Relaxed crystal structures

Sc23SnSe24S24 (P1), relaxed in r2SCAN:
{"group": "P1", "cell": {"a": 11.736, "b": 10.363, "c": 28.066, "alpha": 69.9, "beta": 76.8, "gamma": 87.71}, "sites": [["Sn", "1a", 0.059, 0.0902, 0.0428], ["Sn", "1a", 0.6086, 0.9119, 0.4621], ["Sc", "1a", 0.3983, 0.0842, 0.0449], ["Sc", "1a", 0.7294, 0.0835, 0.0457], ["Sc", "1a", 0.068, 0.5879, 0.0416], ["Sc", "1a", 0.3987, 0.585, 0.0454], ["Sc", "1a", 0.7308, 0.585, 0.0448], ["Sc", "1a", 0.0676, 0.0853, 0.2941], ["Sc", "1a", 0.3917, 0.0854, 0.2911], ["Sc", "1a", 0.7361, 0.086, 0.2937], ["Sc", "1a", 0.0664, 0.5848, 0.2946], ["Sc", "1a", 0.4014, 0.5859, 0.2943], ["Sc", "1a", 0.7326, 0.5846, 0.2946], ["Sc", "1a", 0.0721, 0.0901, 0.5442], ["Sc", "1a", 0.401, 0.09, 0.5466], ["Sc", "1a", 0.7398, 0.0937, 0.5476], ["Sc", "1a", 0.0711, 0.5882, 0.5444], ["Sc", "1a", 0.4001, 0.5804, 0.5465], ["Sc", "1a", 0.7389, 0.5821, 0.5469], ["Sc", "1a", 0.07, 0.0879, 0.7945], ["Sc", "1a", 0.4022, 0.088, 0.7954], ["Sc", "1a", 0.7369, 0.0882, 0.7947], ["Sc", "1a", 0.07, 0.5881, 0.7946], ["Sc", "1a", 0.4026, 0.588, 0.7952], ["Sc", "1a", 0.7362, 0.5888, 0.7946], ["Sc", "1a", 0.2627, 0.4127, 0.2048], ["Sc", "1a", 0.5953, 0.4125, 0.2068], ["Sc", "1a", 0.9316, 0.4123, 0.2049], ["Sc", "1a", 0.2628, 0.907, 0.206], ["Sc", "1a", 0.6075, 0.919, 0.2026], ["Sc", "1a", 0.9318, 0.9117, 0.2057], ["Sc", "1a", 0.2699, 0.4159, 0.4545], ["Sc", "1a", 0.6019, 0.4174, 0.4537], ["Sc", "1a", 0.9362, 0.4162, 0.4553], ["Sc", "1a", 0.267, 0.9171, 0.453], ["Sc", "1a", 0.9401, 0.9178, 0.4548], ["Sc", "1a", 0.2669, 0.4155, 0.7059], ["Sc", "1a", 0.5994, 0.4143, 0.7063], ["Sc", "1a", 0.9335, 0.414, 0.706], ["Sc", "1a", 0.2675, 0.9155, 0.7056], ["Sc", "1a", 0.5991, 0.9147, 0.7064], ["Sc", "1a", 0.9339, 0.9141, 0.7059], ["Sc", "1a", 0.2657, 0.4135, 0.955], ["Sc", "1a", 0.595, 0.412, 0.9563], ["Sc", "1a", 0.927, 0.4148, 0.9546], ["Sc", "1a", 0.2642, 0.9127, 0.9549], ["Sc", "1a", 0.5949, 0.9126, 0.9563], ["Sc", "1a", 0.9279, 0.9115, 0.9547], ["Se", "1a", 0.1295, 0.3846, 0.1307], ["Se", "1a", 0.4626, 0.3856, 0.132], ["Se", "1a", 0.7901, 0.3849, 0.1326], ["Se", "1a", 0.136, 0.8757, 0.139], ["Se", "1a", 0.4643, 0.8849, 0.1307], ["Se", "1a", 0.7964, 0.8802, 0.1305], ["Se", "1a", 0.132, 0.3877, 0.3812], ["Se", "1a", 0.4676, 0.3844, 0.3818], ["Se", "1a", 0.7987, 0.3875, 0.3812], ["Se", "1a", 0.1329, 0.8866, 0.3817], ["Se", "1a", 0.4511, 0.8936, 0.3749], ["Se", "1a", 0.7984, 0.8855, 0.3855], ["Se", "1a", 0.1351, 0.393, 0.6301], ["Se", "1a", 0.466, 0.3883, 0.6313], ["Se", "1a", 0.8008, 0.388, 0.6316], ["Se", "1a", 0.1354, 0.8926, 0.6298], ["Se", "1a", 0.4663, 0.8906, 0.6306], ["Se", "1a", 0.8009, 0.8902, 0.6315], ["Se", "1a", 0.1293, 0.3894, 0.88], ["Se", "1a", 0.465, 0.3892, 0.8809], ["Se", "1a", 0.7946, 0.3901, 0.8802], ["Se", "1a", 0.1304, 0.8889, 0.8792], ["Se", "1a", 0.465, 0.8892, 0.8807], ["Se", "1a", 0.7953, 0.8884, 0.881], ["Se", "1a", 0.2075, 0.1029, 0.122], ["Se", "1a", 0.5318, 0.1098, 0.1196], ["Se", "1a", 0.8377, 0.1047, 0.1297], ["Se", "1a", 0.1982, 0.6099, 0.1198], ["Se", "1a", 0.5324, 0.6111, 0.12], ["Se", "1a", 0.8701, 0.6076, 0.1184], ["Se", "1a", 0.197, 0.1149, 0.3691], ["Se", "1a", 0.5423, 0.09, 0.3774], ["Se", "1a", 0.8697, 0.1117, 0.3688], ["Se", "1a", 0.2046, 0.6108, 0.37], ["Se", "1a", 0.5345, 0.6104, 0.3698], ["Se", "1a", 0.8715, 0.6099, 0.3702], ["Se", "1a", 0.2038, 0.1171, 0.6193], ["Se", "1a", 0.536, 0.1142, 0.6206], ["Se", "1a", 0.8721, 0.1155, 0.6187], ["Se", "1a", 0.2056, 0.6176, 0.6187], ["Se", "1a", 0.5383, 0.6122, 0.6194], ["Se", "1a", 0.8709, 0.6139, 0.6186], ["Se", "1a", 0.2006, 0.1131, 0.8684], ["Se", "1a", 0.5367, 0.114, 0.8681], ["Se", "1a", 0.8676, 0.1142, 0.8667], ["Se", "1a", 0.2017, 0.6134, 0.8681], ["Se", "1a", 0.5362, 0.6146, 0.8681], ["Se", "1a", 0.8675, 0.6147, 0.8674], ["S", "1a", 0.0666, 0.3711, 0.015], ["S", "1a", 0.3989, 0.3575, 0.0198], ["S", "1a", 0.7312, 0.3581, 0.0194], ["S", "1a", 0.0669, 0.8523, 0.0154], ["S", "1a", 0.398, 0.8574, 0.0194], ["S", "1a", 0.7313, 0.8573, 0.0192], ["S", "1a", 0.0657, 0.3573, 0.2694], ["S", "1a", 0.3981, 0.3551, 0.2706], ["S", "1a", 0.7339, 0.3557, 0.27], ["S", "1a", 0.064, 0.8557, 0.2721], ["S", "1a", 0.4054, 0.8574, 0.2669], ["S", "1a", 0.7345, 0.8568, 0.2707], ["S", "1a", 0.0721, 0.3616, 0.5186], ["S", "1a", 0.4055, 0.3608, 0.5187], ["S", "1a", 0.7369, 0.3639, 0.5188], ["S", "1a", 0.0722, 0.8619, 0.5188], ["S", "1a", 0.4065, 0.8598, 0.5182], ["S", "1a", 0.7405, 0.859, 0.5235], ["S", "1a", 0.0696, 0.3614, 0.7685], ["S", "1a", 0.4024, 0.3613, 0.7691], ["S", "1a", 0.7365, 0.3619, 0.7684], ["S", "1a", 0.07, 0.8613, 0.7683], ["S", "1a", 0.4023, 0.8613, 0.769], ["S", "1a", 0.7369, 0.8619, 0.7684], ["S", "1a", 0.2597, 0.1399, 0.2297], ["S", "1a", 0.5941, 0.1397, 0.2342], ["S", "1a", 0.9318, 0.1392, 0.2314], ["S", "1a", 0.2639, 0.6342, 0.2329], ["S", "1a", 0.5981, 0.6381, 0.2318], ["S", "1a", 0.9297, 0.6377, 0.2319], ["S", "1a", 0.2696, 0.141, 0.4812], ["S", "1a", 0.6031, 0.1442, 0.4846], ["S", "1a", 0.9339, 0.143, 0.4817], ["S", "1a", 0.2679, 0.6416, 0.4815], ["S", "1a", 0.6003, 0.6414, 0.4823], ["S", "1a", 0.9338, 0.6428, 0.4818], ["S", "1a", 0.2676, 0.1432, 0.7308], ["S", "1a", 0.5998, 0.1426, 0.7312], ["S", "1a", 0.9345, 0.143, 0.7301], ["S", "1a", 0.2675, 0.643, 0.7307], ["S", "1a", 0.5998, 0.6431, 0.7308], ["S", "1a", 0.9342, 0.6429, 0.7303], ["S", "1a", 0.2692, 0.1431, 0.978], ["S", "1a", 0.5961, 0.1398, 0.9811], ["S", "1a", 0.92, 0.144, 0.9771], ["S", "1a", 0.2686, 0.6406, 0.9799], ["S", "1a", 0.5954, 0.6399, 0.9813], ["S", "1a", 0.9252, 0.641, 0.9801]]}

Sc23SnSe24S24 (P-1), relaxed in r2SCAN:
{"group": "P-1", "cell": {"a": 11.711, "b": 10.356, "c": 28.018, "alpha": 70.34, "beta": 77.12, "gamma": 87.72}, "sites": [["Sn", "2i", 0.236, 0.0986, 0.912], ["Sc", "2i", 0.8954, 0.0899, 0.9182], ["Sc", "2i", 0.5702, 0.0909, 0.9195], ["Sc", "2i", 0.8991, 0.5889, 0.9197], ["Sc", "2i", 0.2366, 0.5895, 0.9185], ["Sc", "2i", 0.5683, 0.5898, 0.9198], ["Sc", "2i", 0.9058, 0.0863, 0.1711], ["Sc", "2i", 0.2383, 0.0846, 0.1699], ["Sc", "2i", 0.5679, 0.0855, 0.1717], ["Sc", "2i", 0.9049, 0.5787, 0.1721], ["Sc", "2i", 0.2367, 0.5834, 0.1702], ["Sc", "2i", 0.5652, 0.5772, 0.1725], ["Sc", "2i", 0.9027, 0.0859, 0.4201], ["Sc", "2i", 0.2361, 0.0859, 0.4199], ["Sc", "2i", 0.5692, 0.0861, 0.42], ["Sc", "2i", 0.9028, 0.5862, 0.42], ["Sc", "2i", 0.2362, 0.5862, 0.4199], ["Sc", "2i", 0.5694, 0.5863, 0.42], ["Sc", "2i", 0.902, 0.0891, 0.6687], ["Sc", "2i", 0.2355, 0.0887, 0.6686], ["Sc", "2i", 0.5683, 0.0886, 0.669], ["Sc", "2i", 0.9012, 0.5895, 0.6687], ["Sc", "2i", 0.2349, 0.5891, 0.6686], ["Sc", "2i", 0.5679, 0.5887, 0.669], ["Se", "2i", 0.042, 0.1069, 0.9922], ["Se", "2i", 0.3728, 0.1073, 0.9968], ["Se", "2i", 0.6983, 0.1192, 0.9888], ["Se", "2i", 0.0393, 0.6108, 0.9932], ["Se", "2i", 0.3671, 0.6118, 0.994], ["Se", "2i", 0.7006, 0.6147, 0.9944], ["Se", "2i", 0.0378, 0.1104, 0.2442], ["Se", "2i", 0.3688, 0.111, 0.2449], ["Se", "2i", 0.7036, 0.1102, 0.2451], ["Se", "2i", 0.0371, 0.6082, 0.2449], ["Se", "2i", 0.3686, 0.61, 0.2452], ["Se", "2i", 0.7037, 0.6075, 0.2456], ["Se", "2i", 0.0356, 0.1125, 0.4937], ["Se", "2i", 0.3689, 0.1124, 0.4938], ["Se", "2i", 0.7022, 0.1125, 0.4938], ["Se", "2i", 0.0357, 0.6124, 0.4937], ["Se", "2i", 0.3689, 0.6124, 0.4938], ["Se", "2i", 0.7024, 0.6124, 0.4938], ["Se", "2i", 0.0343, 0.115, 0.742], ["Se", "2i", 0.3678, 0.1144, 0.7426], ["Se", "2i", 0.7013, 0.1141, 0.7427], ["Se", "2i", 0.0339, 0.6172, 0.7423], ["Se", "2i", 0.3681, 0.6167, 0.7425], ["Se", "2i", 0.7014, 0.615, 0.7432], ["S", "2i", 0.9006, 0.3625, 0.8932], ["S", "2i", 0.2359, 0.3726, 0.8896], ["S", "2i", 0.5672, 0.365, 0.8927], ["S", "2i", 0.899, 0.8617, 0.8936], ["S", "2i", 0.2331, 0.859, 0.8917], ["S", "2i", 0.5653, 0.8626, 0.8931], ["S", "2i", 0.9075, 0.8529, 0.1486], ["S", "2i", 0.2352, 0.8552, 0.1469], ["S", "2i", 0.5615, 0.8514, 0.1486], ["S", "2i", 0.9047, 0.3563, 0.1444], ["S", "2i", 0.2358, 0.3565, 0.1444], ["S", "2i", 0.5666, 0.3549, 0.1451], ["S", "2i", 0.9022, 0.3582, 0.3946], ["S", "2i", 0.2357, 0.3581, 0.3945], ["S", "2i", 0.5684, 0.3582, 0.3946], ["S", "2i", 0.9016, 0.8582, 0.3948], ["S", "2i", 0.2352, 0.8581, 0.3946], ["S", "2i", 0.568, 0.8582, 0.3947], ["S", "2i", 0.9007, 0.3611, 0.6435], ["S", "2i", 0.234, 0.3609, 0.6434], ["S", "2i", 0.5673, 0.3608, 0.6435], ["S", "2i", 0.9009, 0.8613, 0.6434], ["S", "2i", 0.2342, 0.8612, 0.6433], ["S", "2i", 0.5675, 0.861, 0.6435]]}

Sc17SnSe18S18 (P-1), relaxed in r2SCAN:
{"group": "P-1", "cell": {"a": 10.359, "b": 11.697, "c": 20.057, "alpha": 102.03, "beta": 99.43, "gamma": 92.21}, "sites": [["Sc", "2i", 0.0166, 0.4061, 0.1093], ["Sc", "2i", 0.0183, 0.7372, 0.1071], ["Sc", "2i", 0.0197, 0.0706, 0.108], ["Sc", "2i", 0.1465, 0.2645, 0.5598], ["Sc", "2i", 0.1466, 0.5972, 0.5593], ["Sc", "2i", 0.1466, 0.9311, 0.5593], ["Sc", "2i", 0.184, 0.7336, 0.7726], ["Sc", "2i", 0.1856, 0.4002, 0.7717], ["Sc", "2i", 0.1875, 0.0678, 0.7738], ["Sc", "2i", 0.3093, 0.2631, 0.229], ["Sc", "2i", 0.3094, 0.6039, 0.2299], ["Sc", "2i", 0.3113, 0.9321, 0.2261], ["Sc", "2i", 0.3532, 0.0692, 0.4413], ["Sc", "2i", 0.3535, 0.4028, 0.4413], ["Sc", "2i", 0.3533, 0.736, 0.4408], ["Sc", "2i", 0.48, 0.2596, 0.8911], ["Sc", "2i", 0.4807, 0.9323, 0.8947], ["Sn", "2i", 0.4947, 0.5939, 0.8903], ["Se", "2i", 0.0611, 0.5335, 0.6727], ["Se", "2i", 0.0624, 0.2001, 0.674], ["Se", "2i", 0.0636, 0.8687, 0.6743], ["Se", "2i", 0.1022, 0.7958, 0.9903], ["Se", "2i", 0.1041, 0.1289, 0.9907], ["Se", "2i", 0.1044, 0.4651, 0.9913], ["Se", "2i", 0.2279, 0.202, 0.3435], ["Se", "2i", 0.2279, 0.5367, 0.343], ["Se", "2i", 0.2285, 0.8704, 0.3421], ["Se", "2i", 0.2711, 0.1297, 0.6581], ["Se", "2i", 0.2711, 0.4645, 0.6576], ["Se", "2i", 0.2717, 0.7965, 0.6584], ["Se", "2i", 0.3898, 0.1888, 0.0042], ["Se", "2i", 0.3952, 0.8677, 0.0095], ["Se", "2i", 0.3988, 0.5393, 0.0115], ["Se", "2i", 0.4361, 0.1317, 0.3251], ["Se", "2i", 0.436, 0.4645, 0.3268], ["Se", "2i", 0.4378, 0.8004, 0.3261], ["S", "2i", 0.0503, 0.9328, 0.1925], ["S", "2i", 0.0507, 0.2649, 0.1937], ["S", "2i", 0.0506, 0.6038, 0.1938], ["S", "2i", 0.1152, 0.0686, 0.475], ["S", "2i", 0.1152, 0.4012, 0.4749], ["S", "2i", 0.1154, 0.7353, 0.4749], ["S", "2i", 0.2118, 0.5954, 0.8546], ["S", "2i", 0.2187, 0.9294, 0.8578], ["S", "2i", 0.2197, 0.2643, 0.8578], ["S", "2i", 0.2727, 0.4046, 0.1476], ["S", "2i", 0.2807, 0.0697, 0.1419], ["S", "2i", 0.2806, 0.7362, 0.1418], ["S", "2i", 0.3851, 0.2649, 0.5258], ["S", "2i", 0.385, 0.599, 0.5254], ["S", "2i", 0.3851, 0.9317, 0.5257], ["S", "2i", 0.4493, 0.0647, 0.8068], ["S", "2i", 0.4494, 0.3952, 0.8025], ["S", "2i", 0.4503, 0.7339, 0.8069]]}
